Relaxed structures from a DFT study of these cases:
- Mo(CO)6 adsorbed on a full inhibitor layer of CF3COOH (bound by CF3COOH + NH2* → C2O2F3* + NH3; 3.4 per nm²) on amorphous Si3N4 with 4.3 NH2 and 4.3 NH per nm²
- the reaction [C2F3O2]* + Mo(CO)6 → [C2F3O2]Mo(CO)5* + CO at a full inhibitor layer of CF3COOH (bound by CF3COOH + NH2* → C2O2F3* + NH3; 3.4 per nm²) on amorphous Si3N4 with 4.3 NH2 and 4.3 NH per nm²
- the reaction Mo(CO)6 → Mo(CO)5* + CO at a full inhibitor layer of CF3COOH (bound by CF3COOH + NH2* → C2O2F3* + NH3; 3.4 per nm²) on amorphous Si3N4 with 4.3 NH2 and 4.3 NH per nm²
- the reaction Mo(CO)6 → MoC6O6(NH2)* (in which the surface's Si-N bond parts, with what it took from the surface in brackets) at a full inhibitor layer of CF3COOH (bound by CF3COOH + NH2* → C2O2F3* + NH3; 3.4 per nm²) on amorphous Si3N4 with 4.3 NH2 and 4.3 NH per nm²
- Mo(CO)6 adsorbed on a full inhibitor layer of CF3COOH (bound by CF3COOH + NH2* → C2O2F3* + NH3; 3.4 per nm²), less one molecule per cell, on amorphous Si3N4 with 4.3 NH2 and 4.3 NH per nm²
- the reaction Mo(CO)6 → Mo(CO)5* + CO at a full inhibitor layer of CF3COOH (bound by CF3COOH + NH2* → C2O2F3* + NH3; 3.4 per nm²), less one molecule per cell, on amorphous Si3N4 with 4.3 NH2 and 4.3 NH per nm²
- the reaction [C2F3O2]* + Mo(CO)6 → [C2F3O2]Mo(CO)5* + CO at a full inhibitor layer of CF3COOH (bound by CF3COOH + NH2* → C2O2F3* + NH3; 3.4 per nm²), less one molecule per cell, on amorphous Si3N4 with 4.3 NH2 and 4.3 NH per nm²
- the reaction Mo(CO)6 → MoC6O6(NH2)* (in which the surface's Si-N bond parts, with what it took from the surface in brackets) at a full inhibitor layer of CF3COOH (bound by CF3COOH + NH2* → C2O2F3* + NH3; 3.4 per nm²), less one molecule per cell, on amorphous Si3N4 with 4.3 NH2 and 4.3 NH per nm²

They can include metastable forms and reference structures, such as a clean host or a free molecule. Learned potentials proposed many of the starting structures, and made any amorphous part.

A slab (C14F12H20MoN42O14Si31), relaxed in r2SCAN+rVV10 with the first 39 atoms held:
134
Lattice="10.7284 0 0 0.5929 10.8538 0 0 0 30" pbc="T T F"
H 2.188 4.547 6
H 5.754 2.33 6.18
H 10.494 4.261 6.169
H 3.997 7.335 6.398
H 6.981 8.052 6.417
H 3.483 2.948 6.589
H 6.258 10.457 6.727
H 5.228 4.859 6.786
Si 1.007 4.577 6.898
H 1.956 8.568 7.009
H 10.335 1.802 7.178
N 3.734 6.919 7.282
Si 5.192 1.868 7.478
N 3.711 2.662 7.536
N 8.811 6.255 7.483
H 2.967 10.382 7.474
N 5.474 0.144 7.553
H 8.732 0.884 7.606
H 11.187 8.916 7.608
N 0.959 6.191 7.706
Si 7.428 7.49 7.714
N 8.138 0.096 7.828
Si 4.791 5.75 7.882
Si 2.231 7.385 7.867
N 10.335 8.554 8.019
N 1.193 3.546 8.275
Si 10.277 6.88 8.401
N 3.258 10.443 8.433
Si 10.619 2.415 8.501
N 6.178 6.616 8.522
Si 6.697 0.455 8.707
N 6.376 2.136 8.839
Si 2.889 3.427 8.774
Si 9.291 9.658 8.783
Si 8.696 4.95 8.914
N 7.897 8.588 8.904
N 9.094 3.269 8.985
N 3.942 4.813 9.137
N 2.371 7.853 9.543
Si 2.26 0.797 9.615
N 0.541 1.146 9.568
Si 3.476 9.264 9.639
Si 7.487 3.033 9.844
N 9.806 5.955 9.786
N 7.271 4.741 9.888
N 3.085 2.266 9.992
N 4.973 8.645 10.03
Si 6.631 8.918 10.03
Si 6.419 6.199 10.212
N 7.108 10.528 10.338
N 9.648 10.523 10.307
Si 3.941 5.089 10.831
N 3.408 10.564 10.811
Si 10.522 0.271 10.903
Si 1.965 7.073 11.105
N 7.041 7.586 11.07
N 5.008 6.295 11.238
N 2.309 5.341 11.272
N 7.74 2.467 11.48
Si 10.036 5.75 11.453
Si 8.435 10.303 11.497
Si 3.675 2.451 11.605
N 4.667 3.796 11.647
Si 4.69 7.947 11.641
N 0.956 9.686 11.616
N 0.384 7.052 11.749
N 10.533 4.111 11.823
N 4.745 1.25 12.158
N 3.024 7.997 12.15
N 10.473 1.37 12.278
Si 9.403 2.784 12.327
Si 1.452 4.221 12.291
N 8.959 8.831 12.344
Si 4.365 10.705 12.264
Si 10.638 8.566 12.432
Si 6.441 1.676 12.489
N 2.221 2.693 12.546
N 8.723 6.007 12.505
Si 7.939 7.48 12.481
H 4.895 4.115 12.589
N 5.264 9.281 12.615
N 7.398 0.339 12.875
Si 2.124 9.366 12.859
Si 1.275 1.39 13.185
H 8.523 5.276 13.191
N 2.922 10.845 13.317
H 5.512 9.175 13.59
H 7.906 10.664 13.731
N 8.97 3.343 13.864
O 1.422 4.883 13.882
O 7.032 7.623 13.897
N 0.844 8.808 13.875
O 6.241 2.534 13.957
O 3.654 5.201 14.112
H 8.19 3.006 14.403
H 9.707 3.665 14.474
C 2.527 5.205 14.53
H 0.946 8.133 14.615
O 0.728 1.772 14.74
O 6.789 5.501 14.66
C 6.666 6.683 14.765
O 5.375 0.716 14.998
C 5.786 1.842 15.008
O 9.482 6.877 15.561
F 4.794 7.854 15.587
C 1.472 2.24 15.732
O 2.638 2.513 15.705
F 2.168 7.056 15.924
C 2.227 5.704 15.96
C 5.989 7.366 15.974
O 8.218 0.186 16.137
C 5.922 2.658 16.314
F 5.179 3.755 16.289
F 1.049 5.27 16.417
C 9.752 7.557 16.446
F 6.723 8.404 16.409
F 7.212 3.023 16.474
F 10.23 3.144 16.737
F 3.173 5.365 16.813
O 2.249 9.722 16.75
C 9.277 10.27 16.843
C 0.607 2.432 17.007
F 5.808 6.523 16.973
C 1.245 9.378 17.17
F 5.571 1.915 17.356
F 0.204 1.241 17.479
F 1.295 3.042 17.958
Mo 10.169 8.818 17.98
C 8.387 8.323 18.886
C 0.398 7.285 18.969
O 7.409 8.062 19.411
O 0.94 6.414 19.468
C 10.522 10.144 19.527
O 10.107 0.031 20.374

A slab (C14F12H20MoN42O14Si31), relaxed in r2SCAN+rVV10 with the first 39 atoms held:
134
Lattice="10.7284 0 0 0.5929 10.8538 0 0 0 30" pbc="T T F"
H 2.188 4.547 6
H 5.754 2.33 6.18
H 10.494 4.261 6.169
H 3.997 7.335 6.398
H 6.981 8.052 6.417
H 3.483 2.948 6.589
H 6.258 10.457 6.727
H 5.228 4.859 6.786
Si 1.007 4.577 6.898
H 1.956 8.568 7.009
H 10.335 1.802 7.178
N 3.734 6.919 7.282
Si 5.192 1.868 7.478
N 3.711 2.662 7.536
N 8.811 6.255 7.483
H 2.967 10.382 7.474
N 5.474 0.144 7.553
H 8.732 0.884 7.606
H 11.187 8.916 7.608
N 0.959 6.191 7.706
Si 7.428 7.49 7.714
N 8.138 0.096 7.828
Si 4.791 5.75 7.882
Si 2.231 7.385 7.867
N 10.335 8.554 8.019
N 1.193 3.546 8.275
Si 10.277 6.88 8.401
N 3.258 10.443 8.433
Si 10.619 2.415 8.501
N 6.178 6.616 8.522
Si 6.697 0.455 8.707
N 6.376 2.136 8.839
Si 2.889 3.427 8.774
Si 9.291 9.658 8.783
Si 8.696 4.95 8.914
N 7.897 8.588 8.904
N 9.094 3.269 8.985
N 3.942 4.813 9.137
N 2.371 7.853 9.543
Si 2.26 0.799 9.612
N 0.541 1.149 9.569
Si 3.474 9.265 9.641
Si 7.491 3.033 9.843
N 9.802 5.958 9.788
N 7.271 4.741 9.887
N 3.09 2.263 9.986
N 4.975 8.657 10.048
Si 6.636 8.916 10.034
Si 6.415 6.197 10.214
N 7.108 10.526 10.341
N 9.648 10.531 10.306
Si 3.935 5.085 10.828
N 3.403 10.567 10.81
Si 10.524 0.27 10.903
Si 1.959 7.07 11.105
N 7.032 7.584 11.081
N 5 6.293 11.231
N 2.3 5.336 11.263
N 7.753 2.467 11.476
Si 10.027 5.751 11.456
Si 8.436 10.317 11.501
Si 3.679 2.446 11.599
N 4.668 3.791 11.637
Si 4.685 7.94 11.646
N 0.957 9.681 11.606
N 10.52 4.112 11.828
N 11.108 7.05 11.753
N 4.751 1.244 12.156
N 3.018 7.99 12.153
N 10.481 1.364 12.285
Si 9.409 2.776 12.33
Si 1.446 4.216 12.283
N 8.957 8.834 12.328
Si 4.367 10.702 12.256
Si 10.634 8.569 12.43
Si 6.451 1.681 12.488
N 2.219 2.688 12.531
N 8.71 6.01 12.509
Si 7.933 7.492 12.492
H 4.892 4.107 12.579
N 5.248 9.265 12.654
N 7.411 0.353 12.884
Si 2.121 9.364 12.854
Si 1.286 1.387 13.188
H 8.547 5.299 13.223
N 2.93 10.837 13.315
H 5.188 9.119 13.657
H 7.902 10.646 13.725
O 6.25 2.603 13.908
N 9.001 3.318 13.894
O 1.417 4.876 13.872
O 6.999 7.438 13.905
N 0.838 8.82 13.871
O 3.651 5.187 14.059
H 9.775 3.679 14.438
H 8.393 2.794 14.503
C 2.536 5.198 14.5
H 0.932 8.157 14.622
O 0.788 1.774 14.761
C 7.016 8.249 14.946
C 5.785 1.974 14.996
O 5.38 0.849 15.054
O 7.677 9.237 15.099
F 4.783 7.672 15.445
O 2.737 2.557 15.608
O 9.563 6.906 15.62
C 1.581 2.257 15.709
C 2.257 5.706 15.93
F 2.174 7.056 15.878
F 5.392 4.081 16.021
C 6 7.791 16.014
C 5.919 2.881 16.236
O 8.57 0.488 16.36
F 1.093 5.259 16.41
F 7.235 3.053 16.502
F 6.348 6.608 16.523
C 9.842 7.616 16.48
F 10.365 3.056 16.842
F 3.222 5.393 16.771
O 2.415 9.661 16.761
C 0.804 2.426 17.041
F 5.918 8.676 16.994
C 9.528 10.445 16.963
C 1.406 9.355 17.199
F 5.35 2.329 17.295
F 0.527 1.222 17.568
F 1.522 3.101 17.924
Mo 10.316 8.858 18.018
C 8.519 8.42 18.922
C 0.486 7.275 18.969
O 1.007 6.389 19.466
O 7.541 8.17 19.453
C 10.733 10.111 19.604
O 10.959 10.801 20.482

A slab (C14F12H20MoN42O14Si31), relaxed in r2SCAN+rVV10 with the first 39 atoms held:
134
Lattice="10.7284 0 0 0.5929 10.8538 0 0 0 30" pbc="T T F"
H 2.188 4.547 6
H 5.754 2.33 6.18
H 10.494 4.261 6.169
H 3.997 7.335 6.398
H 6.981 8.052 6.417
H 3.483 2.948 6.589
H 6.258 10.457 6.727
H 5.228 4.859 6.786
Si 1.007 4.577 6.898
H 1.956 8.568 7.009
H 10.335 1.802 7.178
N 3.734 6.919 7.282
Si 5.192 1.868 7.478
N 3.711 2.662 7.536
N 8.811 6.255 7.483
H 2.967 10.382 7.474
N 5.474 0.144 7.553
H 8.732 0.884 7.606
H 11.187 8.916 7.608
N 0.959 6.191 7.706
Si 7.428 7.49 7.714
N 8.138 0.096 7.828
Si 4.791 5.75 7.882
Si 2.231 7.385 7.867
N 10.335 8.554 8.019
N 1.193 3.546 8.275
Si 10.277 6.88 8.401
N 3.258 10.443 8.433
Si 10.619 2.415 8.501
N 6.178 6.616 8.522
Si 6.697 0.455 8.707
N 6.376 2.136 8.839
Si 2.889 3.427 8.774
Si 9.291 9.658 8.783
Si 8.696 4.95 8.914
N 7.897 8.588 8.904
N 9.094 3.269 8.985
N 3.942 4.813 9.137
N 2.371 7.853 9.543
Si 2.261 0.797 9.615
N 0.541 1.146 9.567
Si 3.476 9.264 9.639
Si 7.487 3.033 9.844
N 9.806 5.955 9.785
N 7.272 4.742 9.888
N 3.085 2.266 9.992
N 4.973 8.645 10.03
Si 6.631 8.918 10.03
Si 6.418 6.2 10.212
N 7.108 10.528 10.338
N 9.649 10.523 10.307
Si 3.941 5.088 10.831
N 3.408 10.564 10.811
Si 10.522 0.271 10.902
Si 1.965 7.073 11.105
N 7.04 7.586 11.07
N 5.008 6.295 11.239
N 2.31 5.341 11.273
N 7.74 2.466 11.48
Si 10.037 5.75 11.453
Si 8.435 10.303 11.496
Si 3.675 2.451 11.605
N 4.668 3.795 11.646
Si 4.69 7.947 11.641
N 0.957 9.686 11.615
N 0.385 7.052 11.749
N 10.533 4.112 11.824
N 4.745 1.25 12.156
N 3.024 7.998 12.151
N 10.474 1.371 12.276
Si 9.404 2.785 12.326
Si 1.452 4.222 12.292
N 8.96 8.831 12.343
Si 4.365 10.705 12.264
Si 10.639 8.566 12.432
Si 6.442 1.675 12.489
N 2.221 2.693 12.546
N 8.723 6.008 12.504
Si 7.94 7.48 12.481
H 4.897 4.114 12.587
N 5.264 9.281 12.615
N 7.398 0.338 12.873
Si 2.124 9.366 12.859
Si 1.275 1.39 13.184
H 8.521 5.275 13.188
N 2.923 10.845 13.316
H 5.518 9.177 13.589
H 7.912 10.666 13.732
N 8.97 3.344 13.863
O 1.423 4.882 13.884
O 7.037 7.624 13.9
N 0.843 8.81 13.875
O 6.243 2.53 13.958
O 3.657 5.187 14.11
H 8.197 3.002 14.407
H 9.707 3.678 14.468
C 2.532 5.197 14.53
H 0.943 8.138 14.618
O 0.725 1.769 14.738
O 6.785 5.499 14.651
C 6.666 6.681 14.763
O 5.364 0.713 14.992
C 5.783 1.837 15.006
O 9.493 6.828 15.576
F 4.775 7.809 15.596
C 1.459 2.239 15.736
O 2.622 2.525 15.716
F 2.143 7.046 15.918
C 2.238 5.696 15.961
C 5.988 7.358 15.974
O 8.188 0.127 16.111
C 5.925 2.645 16.315
F 5.189 3.748 16.295
F 1.078 5.236 16.437
F 6.697 8.419 16.392
F 7.217 3 16.477
C 9.75 7.515 16.46
F 10.219 3.148 16.735
F 3.204 5.387 16.803
O 2.241 9.698 16.79
C 9.252 10.224 16.827
C 0.583 2.416 17.004
F 5.843 6.518 16.983
C 1.233 9.355 17.199
F 0.158 1.221 17.446
F 5.568 1.9 17.355
F 1.266 2.997 17.976
Mo 10.147 8.792 17.988
C 8.357 8.307 18.887
C 11.106 7.271 18.998
O 7.377 8.053 19.411
O 0.925 6.41 19.508
C 10.471 10.133 19.529
O 10.041 0.026 20.374

A slab (C8F12H20N42O8Si31), relaxed in r2SCAN+rVV10 with the first 39 atoms held:
121
Lattice="10.7284 0 0 0.5929 10.8538 0 0 0 25" pbc="T T F"
H 2.188 4.547 6
H 5.754 2.33 6.18
H 10.494 4.261 6.169
H 3.997 7.335 6.398
H 6.981 8.052 6.418
H 3.483 2.948 6.589
H 6.258 10.457 6.727
H 5.228 4.859 6.786
Si 1.007 4.577 6.898
H 1.956 8.568 7.009
H 10.335 1.802 7.179
N 3.734 6.919 7.282
Si 5.192 1.868 7.478
N 3.711 2.662 7.536
N 8.811 6.255 7.483
H 2.967 10.382 7.474
N 5.474 0.144 7.553
H 8.732 0.884 7.606
H 11.187 8.916 7.608
N 0.959 6.191 7.706
Si 7.428 7.49 7.714
N 8.138 0.096 7.828
Si 4.791 5.75 7.882
Si 2.231 7.385 7.867
N 10.335 8.554 8.019
N 1.193 3.546 8.275
Si 10.277 6.88 8.401
N 3.258 10.443 8.433
Si 10.619 2.415 8.501
N 6.178 6.616 8.522
Si 6.697 0.455 8.707
N 6.376 2.136 8.839
Si 2.889 3.427 8.774
Si 9.291 9.658 8.783
Si 8.696 4.95 8.914
N 7.897 8.588 8.904
N 9.094 3.269 8.985
N 3.942 4.813 9.137
N 2.371 7.853 9.543
Si 2.262 0.797 9.613
N 0.542 1.145 9.565
Si 3.478 9.263 9.637
Si 7.489 3.033 9.843
N 9.801 5.959 9.788
N 7.272 4.741 9.89
N 3.089 2.265 9.988
N 4.976 8.644 10.031
Si 6.635 8.916 10.035
Si 6.419 6.2 10.213
N 7.108 10.527 10.339
N 9.648 10.524 10.308
Si 3.936 5.093 10.83
N 3.41 10.564 10.807
Si 10.524 0.269 10.9
Si 1.961 7.078 11.106
N 7.048 7.582 11.075
N 5.008 6.297 11.239
N 2.305 5.345 11.273
N 7.742 2.469 11.479
Si 10.032 5.754 11.455
Si 8.434 10.311 11.5
Si 3.671 2.454 11.603
Si 4.687 7.947 11.642
N 0.958 9.683 11.612
N 4.658 3.802 11.653
N 11.108 7.057 11.749
N 10.524 4.111 11.814
N 3.024 8 12.149
N 4.744 1.253 12.157
N 10.476 1.37 12.271
Si 9.405 2.782 12.325
Si 1.443 4.224 12.289
Si 4.368 10.704 12.257
Si 10.637 8.571 12.437
N 8.955 8.839 12.352
Si 6.439 1.685 12.485
N 2.216 2.697 12.535
N 8.729 6.016 12.527
Si 7.936 7.485 12.494
H 4.874 4.117 12.598
N 5.269 9.282 12.61
N 7.398 0.351 12.88
Si 2.125 9.367 12.86
Si 1.278 1.39 13.172
H 8.559 5.302 13.239
N 2.93 10.845 13.309
H 5.489 9.163 13.591
H 7.858 10.654 13.716
O 6.226 2.574 13.934
N 8.986 3.32 13.876
O 1.375 4.873 13.879
O 7.008 7.617 13.901
N 0.845 8.818 13.875
O 3.585 5.257 14.177
H 8.198 2.995 14.409
H 9.731 3.615 14.491
C 2.452 5.199 14.572
O 0.767 1.739 14.738
H 0.921 8.197 14.665
C 6.836 6.776 14.922
O 5.432 0.744 15.011
C 5.774 1.894 14.996
O 7.277 5.674 15.043
F 4.789 7.854 15.464
O 2.72 2.435 15.645
C 1.583 2.067 15.733
C 2.079 5.576 16.027
C 5.966 7.465 16
F 5.256 3.928 16.123
F 1.76 6.891 16.072
C 5.848 2.752 16.276
F 6.589 8.563 16.449
F 7.155 2.964 16.549
F 1.012 4.892 16.46
F 3.087 5.373 16.853
F 5.726 6.657 17.015
C 0.854 1.897 17.085
F 10.374 2.475 17.054
F 0.685 0.589 17.329
F 5.307 2.115 17.302
F 1.559 2.429 18.073

A slab (C8F12H20N42O8Si31), relaxed in r2SCAN+rVV10 with the first 39 atoms held:
121
Lattice="10.7284 0 0 0.5929 10.8538 0 0 0 25" pbc="T T F"
H 2.188 4.547 6
H 5.754 2.33 6.18
H 10.494 4.261 6.169
H 3.997 7.335 6.398
H 6.981 8.052 6.418
H 3.483 2.948 6.589
H 6.258 10.457 6.727
H 5.228 4.859 6.786
Si 1.007 4.577 6.898
H 1.956 8.568 7.009
H 10.335 1.802 7.179
N 3.734 6.919 7.282
Si 5.192 1.868 7.478
N 3.711 2.662 7.536
N 8.811 6.255 7.483
H 2.967 10.382 7.474
N 5.474 0.144 7.553
H 8.732 0.884 7.606
H 11.187 8.916 7.608
N 0.959 6.191 7.706
Si 7.428 7.49 7.714
N 8.138 0.096 7.828
Si 4.791 5.75 7.882
Si 2.231 7.385 7.867
N 10.335 8.554 8.019
N 1.193 3.546 8.275
Si 10.277 6.88 8.401
N 3.258 10.443 8.433
Si 10.619 2.415 8.501
N 6.178 6.616 8.522
Si 6.697 0.455 8.707
N 6.376 2.136 8.839
Si 2.889 3.427 8.774
Si 9.291 9.658 8.783
Si 8.696 4.95 8.914
N 7.897 8.588 8.904
N 9.094 3.269 8.985
N 3.942 4.813 9.137
N 2.371 7.853 9.543
Si 2.262 0.799 9.611
N 0.544 1.148 9.565
Si 3.475 9.265 9.641
Si 7.489 3.034 9.843
N 9.799 5.96 9.79
N 7.272 4.742 9.89
N 3.091 2.264 9.986
N 4.977 8.655 10.042
Si 6.637 8.917 10.036
Si 6.414 6.199 10.214
N 7.109 10.528 10.341
N 9.651 10.534 10.301
Si 3.934 5.088 10.829
N 3.405 10.568 10.808
Si 10.527 0.269 10.897
Si 1.962 7.074 11.107
N 7.03 7.584 11.087
N 5 6.294 11.23
N 2.301 5.339 11.268
N 7.746 2.469 11.477
Si 10.03 5.758 11.459
Si 8.441 10.314 11.495
Si 3.677 2.45 11.6
N 4.663 3.797 11.648
Si 4.69 7.943 11.644
N 0.965 9.68 11.599
N 10.52 4.116 11.827
N 11.11 7.055 11.752
N 4.751 1.246 12.15
N 3.024 7.995 12.151
N 10.478 1.368 12.273
Si 9.407 2.779 12.324
Si 1.445 4.223 12.292
N 8.964 8.836 12.314
Si 4.37 10.701 12.254
Si 10.639 8.575 12.43
Si 6.447 1.674 12.486
N 2.22 2.694 12.532
N 8.724 6.024 12.53
Si 7.935 7.501 12.499
H 4.873 4.117 12.593
N 5.258 9.27 12.642
N 7.412 0.347 12.88
Si 2.124 9.367 12.855
Si 1.283 1.388 13.173
H 8.542 5.288 13.214
N 2.934 10.842 13.312
H 5.24 9.119 13.645
H 7.94 10.656 13.732
O 6.236 2.568 13.927
N 8.984 3.323 13.885
O 1.395 4.878 13.882
O 7.011 7.49 13.919
N 0.839 8.832 13.868
O 3.617 5.236 14.12
H 8.305 2.843 14.452
H 9.761 3.606 14.469
C 2.493 5.211 14.542
O 0.766 1.752 14.735
H 0.891 8.245 14.685
O 5.378 0.776 15.025
C 5.765 1.91 14.995
C 7.165 8.231 15.011
O 7.994 9.07 15.214
F 4.846 8.074 15.49
C 1.555 2.139 15.73
O 2.695 2.5 15.654
C 2.173 5.651 15.991
F 1.985 6.991 16.007
C 6.068 7.885 16.047
F 5.432 4.011 16.066
C 5.894 2.781 16.261
F 6.155 6.609 16.42
F 1.053 5.082 16.452
F 7.215 2.873 16.553
F 3.169 5.37 16.811
F 10.318 2.677 16.957
C 0.78 2.065 17.066
F 6.162 8.66 17.112
F 5.277 2.231 17.29
F 0.56 0.782 17.381
F 1.467 2.635 18.045

A slab (C14F12H20MoN42O14Si31), relaxed in r2SCAN+rVV10 with the first 39 atoms held:
134
Lattice="10.7284 0 0 0.5929 10.8538 0 0 0 30" pbc="T T F"
H 2.188 4.547 6
H 5.754 2.33 6.18
H 10.494 4.261 6.169
H 3.997 7.335 6.398
H 6.981 8.052 6.417
H 3.483 2.948 6.589
H 6.258 10.457 6.727
H 5.228 4.859 6.786
Si 1.007 4.577 6.898
H 1.956 8.568 7.009
H 10.335 1.802 7.178
N 3.734 6.919 7.282
Si 5.192 1.868 7.478
N 3.711 2.662 7.536
N 8.811 6.255 7.483
H 2.967 10.382 7.474
N 5.474 0.144 7.553
H 8.732 0.884 7.606
H 11.187 8.916 7.608
N 0.959 6.191 7.706
Si 7.428 7.49 7.714
N 8.138 0.096 7.828
Si 4.791 5.75 7.882
Si 2.231 7.385 7.867
N 10.335 8.554 8.019
N 1.193 3.546 8.275
Si 10.277 6.88 8.401
N 3.258 10.443 8.433
Si 10.619 2.415 8.501
N 6.178 6.616 8.522
Si 6.697 0.455 8.707
N 6.376 2.136 8.839
Si 2.889 3.427 8.774
Si 9.291 9.658 8.783
Si 8.696 4.95 8.914
N 7.897 8.588 8.904
N 9.094 3.269 8.985
N 3.942 4.813 9.137
N 2.371 7.853 9.543
Si 2.246 0.793 9.615
N 0.529 1.143 9.581
Si 3.473 9.267 9.644
Si 7.486 3.034 9.845
N 9.801 5.962 9.79
N 7.274 4.746 9.89
N 3.086 2.251 9.972
Si 6.636 8.92 10.033
N 4.973 8.663 10.055
Si 6.421 6.203 10.217
N 7.116 10.526 10.333
N 9.661 10.495 10.319
Si 3.948 5.08 10.825
N 3.37 10.558 10.825
Si 10.512 0.278 10.933
Si 1.967 7.059 11.096
N 7.03 7.597 11.094
N 2.308 5.332 11.242
N 5.005 6.293 11.233
N 7.748 2.464 11.47
Si 10.024 5.758 11.46
Si 8.436 10.299 11.506
Si 3.685 2.44 11.576
N 4.693 3.772 11.594
Si 4.695 7.941 11.653
N 0.922 9.71 11.727
N 10.527 4.123 11.827
N 0.389 7.051 11.753
N 4.741 1.234 12.137
N 3.018 7.984 12.15
N 10.466 1.386 12.298
Si 9.393 2.799 12.329
Si 1.457 4.212 12.264
Si 4.348 10.707 12.272
N 8.963 8.825 12.375
Si 6.442 1.674 12.483
N 2.224 2.681 12.501
H 4.927 4.073 12.539
N 8.719 6.023 12.527
Si 7.917 7.492 12.522
Si 10.632 8.539 12.47
N 5.229 9.272 12.661
N 7.384 0.335 12.864
Si 2.14 9.344 12.886
Si 1.278 1.413 13.197
H 8.538 5.279 13.208
N 2.905 10.84 13.344
H 5.255 9.162 13.669
H 7.86 10.633 13.709
O 1.506 4.895 13.838
O 6.244 2.578 13.907
N 8.946 3.399 13.853
O 3.765 5.058 13.925
O 6.972 7.437 13.921
N 0.92 8.615 13.954
H 1.175 7.685 14.269
H 8.285 2.92 14.444
H 9.709 3.728 14.429
C 2.672 5.17 14.407
O 0.763 1.905 14.727
O 5.267 0.84 14.991
C 5.738 1.94 14.98
C 6.983 8.27 14.953
O 7.519 9.341 15.014
O 8.588 0.872 15.499
O 2.666 2.749 15.607
F 2.87 7.126 15.593
C 9.873 10.813 15.591
C 1.5 2.489 15.669
C 2.504 5.834 15.781
O 9.066 6.829 15.943
F 5.352 4.01 16.048
F 5.738 6.548 16.064
C 6.102 7.82 16.134
C 9.704 7.782 16.079
F 4.993 8.591 16.092
C 5.887 2.809 16.247
F 1.228 5.804 16.177
Mo 11.03 9.287 16.271
F 7.192 2.988 16.522
F 10.34 3.668 16.499
C 2.015 10.376 16.513
F 3.264 5.329 16.723
O 2.429 0.012 16.759
C 0.622 2.868 16.898
F 5.307 2.229 17.282
F 6.719 8.041 17.287
F 10.809 1.796 17.472
C 1.308 8.098 17.575
F 1.346 3.514 17.796
C 10.255 9.908 17.958
O 1.827 7.567 18.447
C 8.856 5.514 18.9
O 9.767 10.298 18.923
O 9.602 6.351 19.008

A slab (C13F12H20MoN42O13Si31), relaxed in r2SCAN+rVV10 with the first 39 atoms held:
132
Lattice="10.7284 0 0 0.5929 10.8538 0 0 0 30" pbc="T T F"
H 2.188 4.547 6
H 5.754 2.33 6.18
H 10.494 4.261 6.169
H 3.997 7.335 6.398
H 6.981 8.052 6.417
H 3.483 2.948 6.589
H 6.258 10.457 6.727
H 5.228 4.859 6.786
Si 1.007 4.577 6.898
H 1.956 8.568 7.009
H 10.335 1.802 7.178
N 3.734 6.919 7.282
Si 5.192 1.868 7.478
N 3.711 2.662 7.536
N 8.811 6.255 7.483
H 2.967 10.382 7.474
N 5.474 0.144 7.553
H 8.732 0.884 7.606
H 11.187 8.916 7.608
N 0.959 6.191 7.706
Si 7.428 7.49 7.714
N 8.138 0.096 7.828
Si 4.791 5.75 7.882
Si 2.231 7.385 7.867
N 10.335 8.554 8.019
N 1.193 3.546 8.275
Si 10.277 6.88 8.401
N 3.258 10.443 8.433
Si 10.619 2.415 8.501
N 6.178 6.616 8.522
Si 6.697 0.455 8.707
N 6.376 2.136 8.839
Si 2.889 3.427 8.774
Si 9.291 9.658 8.783
Si 8.696 4.95 8.914
N 7.897 8.588 8.904
N 9.094 3.269 8.985
N 3.942 4.813 9.137
N 2.371 7.853 9.543
Si 2.246 0.793 9.615
N 0.53 1.144 9.582
Si 3.473 9.267 9.644
Si 7.487 3.034 9.844
N 9.8 5.963 9.791
N 7.274 4.746 9.89
N 3.088 2.25 9.971
Si 6.636 8.919 10.034
N 4.973 8.664 10.057
Si 6.42 6.203 10.217
N 7.116 10.526 10.334
N 9.662 10.497 10.317
Si 3.948 5.08 10.825
N 3.37 10.559 10.825
Si 10.513 0.277 10.933
Si 1.965 7.059 11.096
N 7.03 7.595 11.095
N 2.307 5.331 11.24
N 5.004 6.293 11.234
N 7.748 2.466 11.469
Si 10.023 5.758 11.461
Si 8.437 10.301 11.505
Si 3.686 2.438 11.575
N 4.693 3.771 11.594
Si 4.692 7.94 11.654
N 0.922 9.71 11.728
N 10.526 4.122 11.826
N 0.388 7.051 11.752
N 4.741 1.233 12.139
N 3.015 7.982 12.152
N 10.466 1.385 12.298
Si 9.393 2.798 12.329
Si 1.456 4.21 12.261
Si 4.347 10.705 12.272
N 8.963 8.827 12.37
Si 6.443 1.675 12.482
N 2.224 2.68 12.499
H 4.928 4.073 12.538
N 8.72 6.025 12.532
Si 7.918 7.494 12.524
Si 10.63 8.54 12.47
N 5.226 9.269 12.667
N 7.388 0.339 12.863
Si 2.136 9.342 12.89
Si 1.279 1.412 13.196
H 8.537 5.278 13.209
N 2.905 10.838 13.345
H 5.22 9.148 13.675
H 7.869 10.639 13.709
O 1.504 4.895 13.834
O 6.244 2.587 13.9
N 8.948 3.398 13.854
O 3.762 5.071 13.919
O 6.983 7.448 13.931
N 0.911 8.618 13.957
H 1.162 7.689 14.281
H 8.29 2.915 14.444
H 9.715 3.719 14.43
C 2.669 5.177 14.402
O 0.769 1.905 14.726
C 6.994 8.303 14.947
O 5.279 0.856 15.006
C 5.74 1.959 14.98
O 7.561 9.357 15.001
O 8.606 0.884 15.502
O 2.68 2.749 15.591
F 2.865 7.13 15.595
C 9.889 10.823 15.604
C 1.515 2.488 15.663
C 2.5 5.837 15.777
F 5.397 4.062 16.006
F 4.944 8.658 15.958
F 5.72 6.63 16.102
O 9.02 6.863 16.114
C 6.064 7.908 16.107
C 5.883 2.846 16.236
F 1.224 5.807 16.173
C 9.685 7.803 16.173
Mo 11.04 9.296 16.292
F 7.188 2.983 16.54
F 10.358 3.66 16.507
C 2.03 10.382 16.519
F 3.26 5.327 16.717
O 2.441 0.02 16.769
C 0.647 2.866 16.898
F 5.261 2.303 17.266
F 6.614 8.216 17.271
F 0.114 1.792 17.479
C 1.308 8.101 17.595
F 1.377 3.515 17.788
C 10.296 9.953 17.976
O 1.812 7.555 18.467
O 9.829 10.367 18.942
